Relaxed surfaces of Hf3Se2 (I4/mmm)

Miller indices refer to the conventional cell with roughly a = 3.6 Å, c = 17.4 Å. A slab's termination, or an adsorbate's site, needn't be the most stable one. Unless it was free, the lattice is the bulk crystal's, which may come from another functional.

A (001) slab with H added as an adsorbate (1 H, 6 Hf and 4 Se atoms), relaxed in r2SCAN+rVV10 with the first 6 atoms held:
11
Lattice="3.5421 3.5421 0 -3.5421 3.5421 0 0 0 20.6923" pbc="T T F"
Se 0 0 6.241
Se 0 3.542 6.241
Hf -1.771 1.771 7.311
Hf 1.771 1.771 7.311
Hf 0 0 9.096
Hf 0 3.542 9.096
Hf -1.77 1.772 10.962
Hf 1.77 1.77 11.032
Se 0.002 3.544 11.942
Se 3.54 3.54 11.942
H 1.768 1.768 12.879

A (001) slab with N added as an adsorbate (6 Hf, 1 N and 4 Se atoms), relaxed in r2SCAN+rVV10 with the first 6 atoms held:
11
Lattice="3.5421 3.5421 0 -3.5421 3.5421 0 0 0 20.6923" pbc="T T F"
Se 0 0 6.241
Se 0 3.542 6.241
Hf -1.771 1.771 7.311
Hf 1.771 1.771 7.311
Hf 0 0 9.096
Hf 0 3.542 9.096
Hf -1.743 1.751 11.004
Hf 1.743 1.751 11.004
N 0 0.513 11.199
Se 0 3.487 11.95
Se 0 6.492 12.839

A (001) slab with N added as an adsorbate (6 Hf, 1 N and 4 Se atoms), relaxed in r2SCAN+rVV10 with the first 6 atoms held:
11
Lattice="3.5421 3.5421 0 -3.5421 3.5421 0 0 0 20.6923" pbc="T T F"
Se 0 0 6.241
Se 0 3.542 6.241
Hf -1.771 1.771 7.311
Hf 1.771 1.771 7.311
Hf 0 0 9.096
Hf 0 3.542 9.096
Hf -1.561 1.771 11.015
Hf 1.561 1.771 11.015
Se 0 3.867 11.964
Se 0 6.759 11.964
N 0 1.771 12.398

A (001) slab (6 Hf and 4 Se atoms), relaxed in r2SCAN+rVV10 with the first 6 atoms held:
10
Lattice="3.5421 3.5421 0 -3.5421 3.5421 0 0 0 20.6923" pbc="T T F"
Se 0 0 6.241
Se 0 3.542 6.241
Hf -1.771 1.771 7.311
Hf 1.771 1.771 7.311
Hf 0 0 9.096
Hf 0 3.542 9.096
Hf -1.772 5.31 10.894
Hf 1.772 5.31 10.894
Se 0 3.539 11.962
Se 0 7.08 11.963

A (001) slab (3 Hf and 2 Se atoms), relaxed in r2SCAN:
5
Lattice="3.5421 0 0 0 3.5421 0 0 0 20.685" pbc="T T F"
Se 0 0 7.476
Hf 1.771 1.771 8.549
Hf 0 0 10.342
Hf 1.771 1.771 12.136
Se 0 0 13.209

A (001) slab with H added as an adsorbate (1 H, 12 Hf and 8 Se atoms), relaxed in r2SCAN with the first 12 atoms held:
21
Lattice="7.0841 0 0 0 7.0841 0 0 0 20.685" pbc="T T F"
Se 0 0 6.226
Se 3.542 0 6.226
Se 0 3.542 6.226
Se 3.542 3.542 6.226
Hf 1.771 1.771 7.299
Hf 5.313 1.771 7.299
Hf 1.771 5.313 7.299
Hf 5.313 5.313 7.299
Hf 0 0 9.092
Hf 3.542 0 9.092
Hf 0 3.542 9.092
Hf 3.542 3.542 9.092
Hf 5.312 5.312 10.849
Hf 5.313 1.772 10.928
Hf 1.772 5.313 10.928
Hf 1.771 1.771 11.086
Se 7.049 3.58 11.95
Se 3.58 7.049 11.95
Se 7.047 7.047 11.948
Se 3.578 3.578 11.951
H 1.769 1.769 12.935

A (001) slab with S added as an adsorbate (12 Hf, 1 S and 8 Se atoms), relaxed in r2SCAN with the first 12 atoms held:
21
Lattice="7.0841 0 0 0 7.0841 0 0 0 20.685" pbc="T T F"
Se 0 0 6.226
Se 3.542 0 6.226
Se 0 3.542 6.226
Se 3.542 3.542 6.226
Hf 1.771 1.771 7.299
Hf 5.313 1.771 7.299
Hf 1.771 5.313 7.299
Hf 5.313 5.313 7.299
Hf 0 0 9.092
Hf 3.542 0 9.092
Hf 0 3.542 9.092
Hf 3.542 3.542 9.092
Hf 1.771 5.313 10.775
Hf 1.771 1.771 10.936
Hf 5.313 5.313 10.936
Hf 5.313 1.771 11.463
Se 0.089 3.631 11.93
Se 3.453 3.631 11.93
Se 0.089 6.995 11.93
Se 3.453 6.995 11.93
S 5.313 1.771 13.789

A (001) slab (12 Hf and 8 Se atoms), relaxed in r2SCAN with the first 12 atoms held:
20
Lattice="7.0841 0 0 0 7.0841 0 0 0 20.685" pbc="T T F"
Se 0 0 6.226
Se 3.542 0 6.226
Se 0 3.542 6.226
Se 3.542 3.542 6.226
Hf 1.771 1.771 7.299
Hf 5.313 1.771 7.299
Hf 1.771 5.313 7.299
Hf 5.313 5.313 7.299
Hf 0 0 9.092
Hf 3.542 0 9.092
Hf 0 3.542 9.092
Hf 3.542 3.542 9.092
Hf 1.771 1.771 10.879
Hf 5.313 1.771 10.88
Hf 1.771 5.313 10.878
Hf 5.313 5.313 10.879
Se 0 0 11.953
Se 3.542 0 11.953
Se 0 3.542 11.953
Se 3.542 3.542 11.953

A (001) slab with N added as an adsorbate (12 Hf, 1 N and 8 Se atoms), relaxed in r2SCAN with the first 12 atoms held:
21
Lattice="7.0841 0 0 0 7.0841 0 0 0 20.685" pbc="T T F"
Se 0 0 6.226
Se 3.542 0 6.226
Se 0 3.542 6.226
Se 3.542 3.542 6.226
Hf 1.771 1.771 7.299
Hf 5.313 1.771 7.299
Hf 1.771 5.313 7.299
Hf 5.313 5.313 7.299
Hf 0 0 9.092
Hf 3.542 0 9.092
Hf 0 3.542 9.092
Hf 3.542 3.542 9.092
Hf 1.705 1.723 10.891
Hf 5.379 1.723 10.891
Hf 1.678 5.402 11.022
Hf 5.406 5.402 11.022
N 0 0.301 11.248
Se 0 3.436 11.939
Se 3.542 3.567 11.924
Se 3.542 0.039 11.971
Se 0 6.479 12.991

A (001) slab with Cl added as an adsorbate (1 Cl, 12 Hf and 8 Se atoms), relaxed in r2SCAN with the first 12 atoms held:
21
Lattice="7.0841 0 0 0 7.0841 0 0 0 20.685" pbc="T T F"
Se 0 0 6.226
Se 3.542 0 6.226
Se 0 3.542 6.226
Se 3.542 3.542 6.226
Hf 1.771 1.771 7.299
Hf 5.313 1.771 7.299
Hf 1.771 5.313 7.299
Hf 5.313 5.313 7.299
Hf 0 0 9.092
Hf 3.542 0 9.092
Hf 0 3.542 9.092
Hf 3.542 3.542 9.092
Hf 5.313 5.313 10.819
Hf 5.313 1.771 10.92
Hf 1.771 5.313 10.92
Hf 1.771 1.771 11.223
Se 3.607 3.607 11.931
Se 7.019 3.607 11.93
Se 3.607 7.019 11.93
Se 7.019 7.019 11.93
Cl 1.769 1.769 13.784
